Relaxed structures: Pt3In on amorphous Al2O3

The learned potential PET-MAD made the oxide and the electrode by melting and quenching. DFT then relaxed the atoms toward forces of 0.1 eV/Å.

A periodic stack of oxide and electrode (Al58In17O87Pt51), relaxed in r2SCAN:
213
Lattice="10.5 0 0 0 10.5 0 0 0 26.5673" pbc="T T T"
O 7.628 8.431 0.086
Al 10.009 3.336 0.425
O 7.027 5.693 0.64
O 1.968 5.95 0.559
Al 0.325 6.365 0.715
O 1.292 3.197 1.069
O 4.388 1.725 1.171
O 9.186 1.906 1.205
O 4.193 4.61 1.192
O 6.622 3.216 1.328
O 6.779 0.23 1.437
O 9.944 4.929 1.366
O 2.507 9.571 1.354
Al 4.996 10.422 1.484
Al 10.055 0.363 1.558
Al 7.51 1.771 1.759
Al 7.344 9.021 1.766
Al 4.967 3.188 1.965
Al 2.884 5.549 1.958
O 0.34 7.662 1.983
O 5.562 8.659 1.952
O 0.956 1.041 2.307
Al 7.059 5.9 2.403
O 9.055 9.616 2.371
Al 1.888 8.352 2.455
O 7.848 7.477 2.648
O 3.161 7.182 2.674
Al 1.421 2.873 2.831
Al 2.492 0.37 2.943
O 4.262 0.068 3.143
Al 9.631 4.708 3.1
O 7.906 4.579 3.229
Al 4.804 7.651 3.191
Al 9.482 7.908 3.2
O 2.198 4.621 3.32
O 5.552 6.054 3.304
O 7.545 1.869 3.476
O 5.363 3.412 3.664
O 2.585 1.964 3.804
O 10.423 3.28 3.75
O 1.667 9.494 3.834
O 9.835 6.206 3.873
Al 7.153 3.421 4.367
Al 4.926 4.801 4.727
O 4.846 8.528 4.722
Al 4.959 10.3 4.775
Al 7.996 0.981 4.94
O 9.954 8.36 4.904
O 9.775 0.644 4.967
Al 2.362 5.121 5.136
Al 0.428 9.784 5.143
O 3.815 6.156 5.201
O 6.566 0.139 5.258
Al 10.144 2.401 5.327
Al 2.875 2.174 5.562
O 8.399 2.683 5.572
O 3.541 3.809 5.608
O 6.469 4.583 5.584
Al 10.075 6.646 5.564
O 3.636 0.522 5.791
O 1.055 5.863 5.921
O 1.201 2.505 6.094
Al 4.536 7.49 6.13
O 8.718 6.389 6.632
O 1.159 9.983 6.697
Al 7.096 5.663 6.856
O 5.911 6.905 6.926
O 3.419 8.383 7.109
Al 2.869 10.051 7.186
Pt 1.254 2.645 8.345
Pt 3.778 1.495 8.511
Pt 9.022 2.298 8.506
In 4.575 3.979 8.541
Pt 6.434 1.882 8.571
In 0.231 0.11 8.681
In 8.907 6.765 8.849
Pt 7.312 4.478 9.025
In 2.827 7.52 9.069
Pt 5.477 9.995 9.299
Pt 8.106 10.389 9.354
Pt 10.088 4.518 9.473
Pt 2.231 4.992 9.491
Pt 5.274 6.278 9.625
Pt 2.601 10.026 9.852
Pt 10.123 8.561 10.349
Pt 7.23 8.112 10.437
Pt 2.547 2.468 10.693
Pt 10.375 2.091 10.858
Pt 7.616 2.382 10.97
In 5.122 1.407 11.1
Pt 4.652 8.433 11.246
Pt 0.523 6.219 11.427
In 3.479 5.817 11.685
In 8.642 4.792 11.787
Pt 2.036 8.415 11.886
In 8.972 10.444 11.947
Pt 6.258 6.188 12.156
Pt 1.557 0.629 12.454
Pt 0.944 3.756 12.715
Pt 8.683 7.459 12.665
Pt 4.167 10.432 13.127
In 3.402 2.816 13.19
Pt 6.279 3.515 13.16
Pt 6.81 0.764 13.316
Pt 9.058 2.484 13.341
In 6.381 8.652 13.504
Pt 0.132 9.051 13.56
Pt 3.686 7.789 13.947
In 1.348 6.283 14.066
Pt 4.255 5.206 14.166
In 7.313 5.714 14.549
In 0.699 1.712 14.82
Pt 9.787 4.698 14.802
Pt 2.228 9.858 14.933
Pt 8.945 -0.001 14.971
Pt 4.891 1.947 15.111
Pt 9.201 7.649 15.311
In 7.526 2.62 15.565
Pt 4.944 9.743 15.712
Pt 2.884 3.556 16
Pt 5.534 7.209 16.016
Pt 5.567 4.499 16.386
Pt 1.131 7.543 16.463
In 7.377 9.242 16.877
Pt 3.07 0.907 16.957
Pt 3.347 6.103 16.984
Pt 0.533 10.187 17.017
Pt 0.985 5.006 17.06
Pt 7.789 6.103 17.143
Pt 5.994 1.061 17.377
Pt 8.762 1.216 17.44
Pt 0.783 2.327 17.352
Pt 9.208 3.912 17.46
In 3.177 8.788 17.599
Pt 9.472 8.053 17.9
In 4.131 2.922 18.354
Pt 6.736 3.332 18.44
Al 2.794 5.662 19.367
O 3.852 8.778 19.605
O 2.775 3.885 19.711
O 7.19 5.038 19.844
Al 8.896 4.396 19.906
O 6.917 10.189 20.044
O 9.593 8.354 20.138
O 6.462 7.766 20.194
O 1.751 6.877 20.325
Al 5.399 9.251 20.251
O 8.259 2.66 20.428
O 4.219 6.171 20.375
O 0.048 3.617 20.489
Al 5.982 6.087 20.521
Al 7.945 8.738 20.511
O 0.77 1.31 20.788
Al 7.222 1.274 20.838
Al 1.749 3.008 20.843
Al 0.106 7.192 20.976
O 9.607 5.727 21.097
Al 3.173 7.867 21.057
Al 9.731 2.025 21.256
O 5.824 1.743 21.686
O 8.691 0.589 21.767
O 2.86 1.841 21.818
O 2.116 9.219 21.786
O 4.79 9.497 21.839
Al 1.75 0.442 21.917
O 1.808 4.426 22.173
Al 0.03 4.585 22.173
O 7.808 8.568 22.291
O 6.286 5.941 22.365
Al 4.408 2.163 22.534
O 3.332 7.038 22.686
O 10.056 2.931 22.766
O 4.54 3.941 22.799
O 0.3 7.481 22.823
Al 3.2 5.219 22.869
Al 6.732 7.472 23.163
Al 8.495 10.053 23.225
Al 6.169 4.446 23.388
Al 1.423 8.767 23.37
Al 5.255 10.017 23.416
O 0.889 0.027 23.499
O 7.523 3.289 23.552
O 6.872 0.069 23.776
O 9.86 5.194 23.782
O 4.428 1.045 23.966
O 5.386 8.297 24.01
Al 9.542 6.924 24.143
Al 9.306 3.528 24.241
Al 7.323 1.668 24.349
O 9.314 8.88 24.293
O 9.002 1.092 24.447
O 7.664 6.8 24.516
Al 3.861 7.345 24.504
O 3.204 5.611 24.591
O 2.539 8.634 24.835
Al 0.194 0.818 25.009
O 5.82 4.66 25.133
O 0.322 2.72 25.386
O 3.556 3.127 25.635
O 6.332 2.15 25.675
O 1.924 0.849 25.803
Al 4.637 1.605 25.786
O 8.641 3.768 25.894
Al 4.172 4.974 25.92
O 10.073 7.158 25.91
O 4.828 6.838 25.998
Al 6.631 6.996 26.045
Al 9.244 8.759 26.02
Al 1.985 2.589 26.141
Al 2.78 9.847 26.184
Al 6.953 3.99 26.342
O 4.481 10.298 26.271
O 10.191 10.184 26.47

A periodic stack of oxide and electrode (Al58In17O87Pt51), relaxed in r2SCAN:
213
Lattice="10.5 0 0 0 10.5 0 0 0 27.3969" pbc="T T T"
Al 3.064 5.88 0.203
O 6.407 3.56 0.257
O 9.246 4.523 0.263
Al 0.472 0.483 0.448
O 6.675 6.052 0.429
Al 5.946 1.852 0.454
O 2.97 4.149 0.452
O 4.171 1.426 0.638
Al 3.709 10.167 0.784
O 1.883 9.841 0.852
Al 2.851 2.575 0.995
O 1.232 6.121 1.004
Al 5.849 7.571 1.145
Al 1.324 7.943 1.078
Al 7.675 4.772 1.195
O 9.934 8.256 1.284
Al 10.353 5.228 1.475
O 4.254 6.624 1.522
O 5.096 9.373 1.586
O 10.331 1.126 1.965
O 6.417 1.335 2.077
O 8.904 6.036 2.232
O 6.803 7.669 2.628
O 8.249 9.76 2.638
Al 6.463 10.076 2.632
O 2.47 2.306 2.708
O 0.425 4.091 2.678
O 2.105 7.838 2.743
Al 8.672 7.967 2.705
O 7.516 4.061 2.8
Al 0.687 2.368 2.916
Al 3.442 6.579 3.14
Al 6.749 2.567 3.373
Al 9.385 0.427 3.49
O 2.879 4.973 3.653
Al 8.276 5.455 3.894
O 8.026 1.571 4.091
O 5.165 2.911 4.149
Al 3.27 3.164 4.158
Al 1.25 8.342 4.196
O 10.416 9.495 4.229
O 5.998 9.588 4.233
O 0.062 1.609 4.341
Al 1.027 4.926 4.307
O 8.672 7.308 4.375
Al 6.222 7.636 4.4
O 4.379 7.33 4.51
O 6.622 5.829 4.663
O 9.712 4.819 4.774
O 1.152 6.674 4.913
O 1.671 3.458 5.157
O 2.329 9.165 5.309
O 3.494 1.661 5.423
Al 8.14 1.768 5.917
Al 0.704 2.143 5.887
O 7.641 3.528 5.902
Al 5.063 2.36 5.971
Al 3.584 8.072 5.953
Al 6.147 9.893 5.982
O 8.798 0.136 6.145
O 6.871 8.242 6.091
Al 10.325 9.859 6.095
O 6.367 1.165 6.25
Al 6.598 4.914 6.214
Al 8.473 7.472 6.181
Al 2.964 0.183 6.289
O 1.163 0.542 6.54
O 5.064 4.053 6.54
Al 9.274 4.453 6.486
O 4.448 9.546 6.466
O 10.138 8.128 6.637
O 9.754 2.68 6.743
O 8.085 5.843 6.806
Al 0.946 6.809 6.753
O 2.649 7.177 7.152
O 0.19 5.32 7.262
Pt 3.854 1.331 8.546
Pt 4.586 4.198 8.607
Pt 9.334 2.605 9.024
In 3.515 6.793 9.345
In 6.362 1.311 9.445
Pt 7.06 3.932 9.48
In 10.276 4.975 9.489
Pt 6.16 6.561 9.639
Pt 7.284 9.15 9.55
In 2.074 10.04 9.611
In 2.4 3.117 9.784
Pt 10.018 9.365 9.825
Pt 4.725 9.517 9.839
Pt 8.764 7.008 10.25
Pt 1.007 7.204 10.291
Pt 0.529 1.415 10.717
Pt 8.464 0.673 10.876
Pt 4.822 4.651 11.128
Pt 9.022 3.184 11.619
Pt 2.164 5.066 11.651
Pt 3.016 8.468 11.683
Pt 7.334 5.303 11.799
Pt 5.851 8.075 11.89
Pt 6.393 2.545 12.046
Pt 3.656 2.551 12.22
Pt 8.428 8.85 12.192
Pt 10.062 5.625 12.336
Pt 4.837 0.117 12.433
Pt 2.146 0.33 12.694
In 0.528 8.373 12.904
In 0.907 3.01 13.013
Pt 10.032 0.483 13.144
In 4.069 6.478 13.167
Pt 7.344 0.448 13.387
Pt 7.973 6.824 13.849
Pt 5.898 4.714 13.997
Pt 8.607 4.12 14.213
Pt 1.485 6.175 14.238
Pt 3.186 4.066 14.425
Pt 3.52 8.992 14.386
In 6.186 8.833 14.618
Pt 3.769 1.229 14.698
Pt 8.955 9.162 14.94
In 6.335 2.309 14.959
Pt 1.052 1.078 15.28
Pt 8.918 1.637 15.392
Pt 0.582 3.847 15.532
Pt 1.107 8.49 15.639
In 9.723 6.242 15.797
Pt 3.595 6.531 15.901
Pt 6.504 6.379 16.011
Pt 4.859 4.003 16.538
Pt 2.655 2.527 16.894
In 2.914 10.202 16.914
Pt 5.192 1.215 17.137
Pt 8.66 3.799 17.08
Pt 5.472 8.822 17.21
Pt 10.133 10.316 17.17
Pt 8.231 7.977 17.31
In 7.547 0.117 17.493
In 0.206 2.343 17.982
In 2.471 5.02 18.04
Pt 5.085 6.075 18.195
Pt 3.041 7.84 18.169
In 0.337 8.052 18.323
In 6.415 3.11 18.582
Pt 10.357 5.469 18.615
Pt 7.652 5.559 18.736
O 3.644 8.483 20.2
O 0.537 2.274 20.266
O 6.748 7.085 20.463
O 2.213 4.838 20.691
O 0.754 9.618 20.689
O 6.032 3.239 20.793
Al 6.344 5.037 20.822
Al 5.062 7.604 20.846
Al 0.751 6.089 20.943
Al 0.116 0.768 21.015
O 4.748 5.795 21.229
Al 2.276 8.915 21.195
O 9.045 0.065 21.272
Al 1.216 3.475 21.346
O 9.77 7.193 21.266
Al 8.047 6.924 21.625
O 1.879 7.281 21.825
Al 9.682 8.949 21.781
Al 3.611 4.565 21.915
O 6.864 0.626 22.176
O 5.324 8.771 22.18
Al 5.987 2.173 22.349
O 2.601 2.993 22.272
O 0.299 4.746 22.288
O 7.433 5.395 22.294
O 8.065 8.405 22.552
O 2.586 9.964 22.61
Al 8.546 1.118 22.79
O 0.047 1.27 22.776
O 4.867 3.585 23.036
Al 6.846 9.573 23.036
O 7.646 2.735 23.128
O 4.612 1.024 23.177
O 0.056 9.143 23.294
Al 4.282 9.692 23.313
O 3.283 5.467 23.49
Al 2.45 6.98 23.463
Al 3.439 2.217 23.611
Al 1.168 0.057 23.696
Al 7.554 4.376 23.745
Al 0.206 5.084 24.012
O 8.271 0.124 24.271
O 0.906 6.689 24.326
O 3.426 8.21 24.258
O 2.048 1.387 24.509
O 5.791 9.493 24.48
Al 4.427 4.623 24.589
O 9.036 4.864 24.611
Al 0.079 8.238 24.792
O 6.261 4.679 24.97
O 3.522 3.194 25.164
O 1.304 9.469 25.343
O 0.748 3.985 25.367
Al 1.914 2.682 25.713
Al 2.83 8.729 25.825
Al 8.359 0.816 25.867
O 9.381 7.802 25.897
O 8.994 2.352 25.976
Al 9.564 3.904 26.04
O 4.301 5.617 26.207
Al 5.935 9.677 26.187
O 4.17 9.644 26.545
O 6.661 0.77 26.617
Al 5.873 4.987 26.679
O 9.465 10.383 26.994
O 2.474 7.56 27.052
Al 8.857 8.691 27.242
O 1.512 1.902 27.3
O 6.975 8.633 27.271

A periodic stack of oxide and electrode (Al58In17O87Pt51), relaxed in r2SCAN:
213
Lattice="10.5 0 0 0 10.5 0 0 0 27.255" pbc="T T T"
O 6.27 0.05 0.031
O 4.759 2.399 0.021
O 10.287 7.471 0.101
O 7.009 3.954 0.206
Al 6.028 8.855 0.203
Al 5.313 4.049 0.4
O 0.578 1.76 0.689
O 7.672 8.284 0.72
Al 0.801 3.534 0.923
Al 5.923 1.36 1.055
Al 2.795 5.41 1.147
O 4.557 8.718 1.106
O 0.603 9.662 1.143
Al 8.065 3.597 1.529
O 1.513 6.614 1.664
O 2.391 3.728 1.785
O 9.813 4.023 1.813
Al 0.326 7.952 1.838
O 7.52 1.865 1.893
Al 0.879 0.638 2.078
O 5.004 3.989 2.177
O 4.857 1.337 2.502
O 6.157 6.98 2.498
Al 4.592 7.806 2.544
Al 7.741 7.825 2.502
O 3.648 6.307 2.628
O 9.345 7.073 2.557
Al 3.599 2.763 2.679
O 2.424 1.003 2.825
O 7.671 4.808 2.761
Al 5.967 5.258 2.975
Al 8.17 0.707 3.088
O 9.957 0.665 3.11
Al 9.456 5.342 3.246
O 7.597 9.509 3.195
Al 2.019 6.604 3.433
Al 3.897 0.186 3.461
O 1.136 8.22 3.595
O 4.265 8.961 3.896
O 0.633 5.545 3.958
O 3.207 3.237 4.377
O 5.735 5.309 4.686
O 7.689 7.322 4.707
O 8.162 1.193 4.812
Al 10.018 0.736 4.924
O 0.135 2.412 5.046
O 8.868 4.865 4.999
Al 7.73 9.033 4.993
O 4.043 0.831 5.098
O 2.736 6.205 5.098
Al 0.504 8.751 5.205
O 9.403 9.512 5.289
Al 1.716 3.098 5.403
Al 7.346 5.773 5.449
O 1.126 10.441 5.458
Al 4.333 5.768 5.736
Al 1.076 5.936 5.699
Al 4.266 2.579 5.772
Al 4.711 8.87 5.782
O 6.299 9.605 5.794
Al 9.674 3.644 6.005
Al 2.651 0.407 6.202
O 5.985 2.605 6.224
O 0.842 4.347 6.343
O 0.526 7.426 6.318
Al 7.418 1.574 6.44
O 4.961 7.248 6.367
O 2.607 2.138 6.613
O 4.23 4.265 6.66
O 3.327 9.422 6.736
O 8.683 2.663 7.001
O 7.018 5.255 7.074
Al 5.881 3.953 7.556
Pt 6.726 10.27 7.874
Pt 5.197 7.494 8.587
Pt 0.087 7.287 8.723
In 9.05 9.472 8.68
In 2.87 3.63 8.787
In 3.024 8.943 8.915
In 8.129 6.085 8.999
Pt 8.461 3.414 9.277
Pt 0.39 4.56 9.312
Pt 5.22 2.349 9.43
In 0.18 1.798 9.712
Pt 5.198 5.035 9.742
Pt 2.646 6.206 9.693
Pt 2.812 1.131 9.89
Pt 7.526 1.012 9.997
Pt 0.793 9.652 10.121
Pt 5.141 10.222 10.248
Pt 7.168 8.253 10.278
Pt 4.529 7.789 11.138
Pt 9.803 7.486 11.238
Pt 8.961 4.925 11.428
Pt 6.659 3.361 11.479
Pt 9.066 10.073 11.634
Pt 1.049 5.261 11.844
Pt 1.976 7.789 11.838
In 3.581 4.506 11.895
Pt 6.525 6.07 11.864
Pt 9.146 2.238 11.971
Pt 1.503 2.49 12.022
Pt 4.295 1.839 12.202
In 2.221 10.453 12.411
Pt 6.842 0.838 12.699
In 7.344 8.515 12.992
Pt 4.775 9.648 13.237
Pt 4.242 6.726 13.539
Pt 10.472 8.902 13.592
Pt 9.552 6.255 13.726
Pt 5.389 4.171 13.796
In 8.043 3.996 13.896
Pt 0.034 2.977 14.192
In 1.713 5.97 14.312
In 9.072 0.656 14.388
Pt 2.84 2.84 14.358
Pt 2.49 8.615 14.477
Pt 6.813 6.462 14.575
In 5.213 1.719 14.901
Pt 1.228 0.515 14.985
Pt 6.65 10.043 15.267
Pt 8.692 8.154 15.536
Pt 4.823 8.077 15.791
Pt 3.937 4.902 15.88
Pt 1.365 4.087 16.308
Pt 6.553 4.462 16.347
Pt 9.169 3.913 16.435
Pt 10.441 6.262 16.453
Pt 2.48 7.075 16.843
Pt 2.986 9.773 16.837
Pt 7.305 1.97 16.86
In 0.473 8.905 16.858
Pt 2.707 1.841 16.98
Pt 8.763 10.332 17.116
In 0.04 1.778 17.342
Pt 6.792 8.488 17.516
In 8.065 6.202 17.614
Pt 4.951 2.851 17.66
In 5.254 0.202 17.93
In 4.884 6.702 18.198
Pt 3.052 4.725 18.278
O 3.654 7.674 20.078
O 5.352 10.351 20.202
O 9.216 2.995 20.288
O 2.04 4.997 20.299
Al 2.295 6.681 20.538
O 0.656 7.546 20.612
Al 4.222 9.146 20.83
O 1.148 2.179 20.921
O 6.28 2.818 20.86
Al 7.87 3.773 20.874
O 8.036 5.651 20.903
O 2.635 10.045 20.953
Al 6.338 0.982 21.109
O 10.351 10.456 21.142
Al 9.412 6.896 21.216
Al 1.063 9.21 21.215
Al 9.92 1.772 21.277
Al 1.971 3.661 21.336
O 3.512 2.653 21.352
O 8.034 0.819 21.455
O 8.472 8.279 21.515
Al 2.461 1.185 21.568
Al 4.948 3.568 21.747
O 5.131 5.356 21.809
Al 8.851 9.868 21.949
Al 6.86 5.652 22.284
O 2.615 6.682 22.373
O 4.675 8.589 22.488
O 5.556 0.715 22.697
O 7.562 4.043 22.705
O 10.056 6.346 22.79
Al 4.387 6.782 22.894
O 10.013 2.474 23.018
O 1.032 8.823 22.954
O 1.953 3.865 23.143
O 1.846 0.921 23.219
Al 1.156 7.099 23.289
O 6.322 6.767 23.486
O 4.905 3.338 23.575
O 9.322 10.162 23.644
Al 8.626 3.175 23.883
Al 5.009 9.804 23.905
Al 5.779 1.857 24.03
Al 0.612 10.25 24.045
Al 1.157 2.395 24.064
Al 3.379 4.098 24.243
O 7.524 1.818 24.516
O 3.934 5.815 24.475
Al 9.585 6.035 24.526
O 6.774 9.479 24.512
Al 6.895 7.729 24.8
Al 8.169 0.127 24.91
O 9.169 4.437 24.912
O 0.762 6.508 24.92
O 4.711 0.847 24.967
O 3.962 8.757 24.952
O 0.353 1.289 25.21
O 2.701 2.841 25.29
O 8.553 7.363 25.255
O 1.042 9.378 25.541
Al 4.202 6.776 25.997
Al 2.698 9.149 26.108
Al 3.623 1.565 26.152
O 5.837 7.497 26.201
O 9.104 10.1 26.341
Al 0.524 0.28 26.707
Al 1.095 6.553 26.667
O 2.663 7.417 26.65
O 2.641 0.286 26.801
Al 8.962 8.376 26.754
O 1.38 4.874 27.124
O 4.209 5.361 27.204

A periodic stack of oxide and electrode (Al58In17O87Pt51), relaxed in r2SCAN:
213
Lattice="10.5 0 0 0 10.5 0 0 0 27.8936" pbc="T T T"
O 7.659 10.138 0.14
Al 3.488 1.641 0.292
O 4.357 3.212 0.294
Al 9.159 5.779 0.613
O 5.443 8.011 0.578
O 4.719 0.292 0.651
Al 1.967 6.14 0.743
O 8.589 4.054 0.788
Al 5.908 3.717 0.931
Al 3.98 9.105 0.915
Al 9.432 10.047 0.898
O 9.647 1.257 1.012
Al 6.404 0.489 1.069
O 6.848 2.219 1.14
O 7.989 6.839 1.171
O 0.258 5.738 1.353
O 2.709 7.636 1.434
O 0.812 9.717 1.409
Al 0.997 1.349 1.637
Al 8.72 2.549 1.769
Al 6.426 7.01 1.78
O 5.578 5.301 1.873
O 2.842 1.772 2.098
O 0.272 2.973 2.315
O 2.433 5.143 2.355
O 9.081 9.307 2.428
Al 0.744 4.636 2.7
O 3.843 9.396 2.738
O 6.491 10.351 2.747
Al 4.106 5.266 2.96
Al 2.921 7.954 3.145
O 0.631 0.717 3.342
Al 0.175 9.512 3.318
O 8.149 2.329 3.387
O 6.732 7.83 3.39
Al 3.472 2.358 3.646
Al 7.791 9.396 3.623
O 4.179 6.85 3.745
Al 5.011 10.08 3.845
O 4.402 3.886 3.977
O 1.384 8.232 3.99
O 4.882 1.319 4.088
Al 0.331 2.346 4.08
Al 6.736 1.743 4.242
O 10.394 4.406 4.237
O 2.023 2.83 4.608
Al 5.73 7.39 4.825
O 9.342 9.312 4.771
O 7.37 0.245 5.026
O 5.056 8.992 5.256
O 10.123 1.572 5.481
O 6.485 2.94 5.509
O 1.763 5.778 5.628
O 5.742 5.808 5.628
Al 1.247 7.457 5.678
Al 5.139 4.12 5.792
Al 10.18 5.13 5.845
O 10.056 6.91 5.928
Al 8.851 0.442 5.964
Al 2.172 4.086 5.965
O 7.342 7.604 6.068
Al 8.965 8.231 6.152
O 8.503 4.843 6.449
O 3.693 3.783 6.652
Al 7.597 3.336 6.822
O 0.574 3.815 6.821
O 1.369 8.75 6.79
Al 7.069 5.975 6.922
Al 10.356 2.244 7.104
O 9.23 9.665 7.244
O 8.576 1.962 7.258
O 6.329 4.337 7.525
In 5.413 9.108 7.713
O 0.726 0.954 7.862
Al 0.517 9.661 7.987
Pt 6.921 7.112 9.224
Pt 5.933 0.823 9.347
Pt 3.942 2.563 9.39
In 7.998 9.767 9.417
Pt 3.559 10.187 9.419
Pt 5.997 4.588 9.558
In 1.588 1.465 9.743
Pt 3.409 5.149 9.666
Pt 9.546 7.516 9.723
Pt 4.254 7.597 9.747
Pt 1.694 8.142 9.848
Pt 8.588 5.069 10.221
Pt 0.744 5.501 10.208
Pt 7.752 2.418 10.591
Pt 10.411 10.041 10.684
Pt 10.302 3.107 10.915
Pt 2.404 3.497 11.457
In 5.295 2.938 11.685
Pt 5.235 5.657 11.769
Pt 5.645 8.313 11.917
Pt 2.69 6.429 11.992
Pt 8.328 8.821 12.035
In 3.481 10.299 12.04
Pt 6.273 0.399 12.077
In 0.306 7.536 12.137
Pt 1.152 1.325 12.48
In 7.733 6.253 12.558
Pt 8.844 1.013 12.653
Pt 8.605 3.751 12.948
Pt 0.748 4.063 13.502
Pt 3.461 4.319 13.792
Pt 2.442 8.439 13.762
Pt 0.031 9.73 13.798
Pt 6.104 4.401 14.02
Pt 4.788 1.761 14.051
Pt 4.687 6.944 14.085
Pt 5.066 9.572 14.277
Pt 9.685 7.044 14.529
In 7.787 9.326 14.556
Pt 2.472 0.479 14.672
In 7.378 2.112 14.799
In 1.815 6.062 15.034
In 0.182 1.94 15.111
Pt 7.155 6.558 15.316
Pt 9.3 4.508 15.39
In 3.349 2.872 16.062
Pt 0.767 8.593 16.113
Pt 4.223 5.489 16.303
Pt 3.464 8.314 16.296
Pt 4.849 0.462 16.583
Pt 6.76 4.207 16.651
Pt 6.067 8.566 16.799
Pt 7.566 0.338 16.851
Pt 8.731 8.318 16.955
Pt 0.199 6.162 17.141
Pt 10.116 0.22 17.26
Pt 8.919 2.657 17.279
Pt 2.241 0.026 17.391
Pt 1.135 2.428 17.686
In 7.037 6.402 18.189
In 6.442 2.227 18.438
In 2.166 4.803 18.372
Pt 3.789 2.035 18.595
Pt 4.344 7.156 18.57
In 1.606 8.057 18.593
Pt 4.879 4.513 18.831
In 4.364 9.806 19.009
O 8.575 5.985 19.616
O 0.295 8.393 20.419
O 2.014 4.537 20.481
Al 9.283 4.661 20.614
Al 9.421 7.255 20.565
Al 4.618 6.17 20.79
O 10.145 3.102 20.886
O 10.349 5.886 21.29
Al 1.395 3.101 21.369
O 8.202 0.829 21.504
O 8.172 8.156 21.46
O 1.841 1.47 21.648
O 8.002 4.02 21.682
Al 1.634 5.722 21.821
O 6.096 6.168 21.761
Al 8.815 2.38 21.868
O 3.304 6.545 21.942
Al 0.897 8.824 22.02
Al 8.451 9.786 22.205
O 2.499 9.44 22.306
Al 6.752 7.664 22.704
Al 2.901 0.756 22.816
Al 6.919 4.944 22.789
O 1.52 4.194 22.85
O 1.181 7.245 22.891
O 10.12 9.661 22.933
O 5.12 8.294 23.135
Al 3.36 8.027 23.154
O 7.236 9.365 23.414
O 3.479 2.384 23.471
O 9.188 2.311 23.605
O 6.197 3.723 23.705
O 7.525 6.38 23.781
O 3.987 10.461 23.991
Al 5.67 9.869 24.164
Al 5.027 2.624 24.354
Al 2.501 3.827 24.354
Al 0.627 6.477 24.396
O 9.85 5.234 24.465
O 6.281 1.224 24.594
Al 9.991 3.492 24.722
Al 10.277 9.61 24.731
Al 8.019 1.559 24.807
O 2.084 5.601 24.9
O 9.986 7.795 24.942
O 2.917 8.139 24.931
O 1.111 2.897 25.217
Al 8.588 6.611 25.228
O 1.212 10.459 25.295
O 8.782 10.491 25.32
O 4.033 3.769 25.372
Al 3.452 9.85 25.701
O 5.255 9.299 25.847
O 8.626 2.909 25.878
Al 1.69 1.46 26.133
Al 2.873 6.682 26.104
O 7.478 7.843 26.143
O 4.726 6.444 26.203
O 3.429 1.138 26.29
Al 5.741 7.796 26.647
Al 8.285 9.333 26.611
O 8.824 5.62 26.733
Al 4.474 4.626 26.838
Al 7.987 4.087 26.987
O 6.291 4.372 27.192
O 1.378 7.161 27.161
O 9.935 9.156 27.302
O 2.879 9.311 27.384
O 2.987 5.355 27.47
Al 1.207 8.796 27.802
O 1.622 1.633 27.872
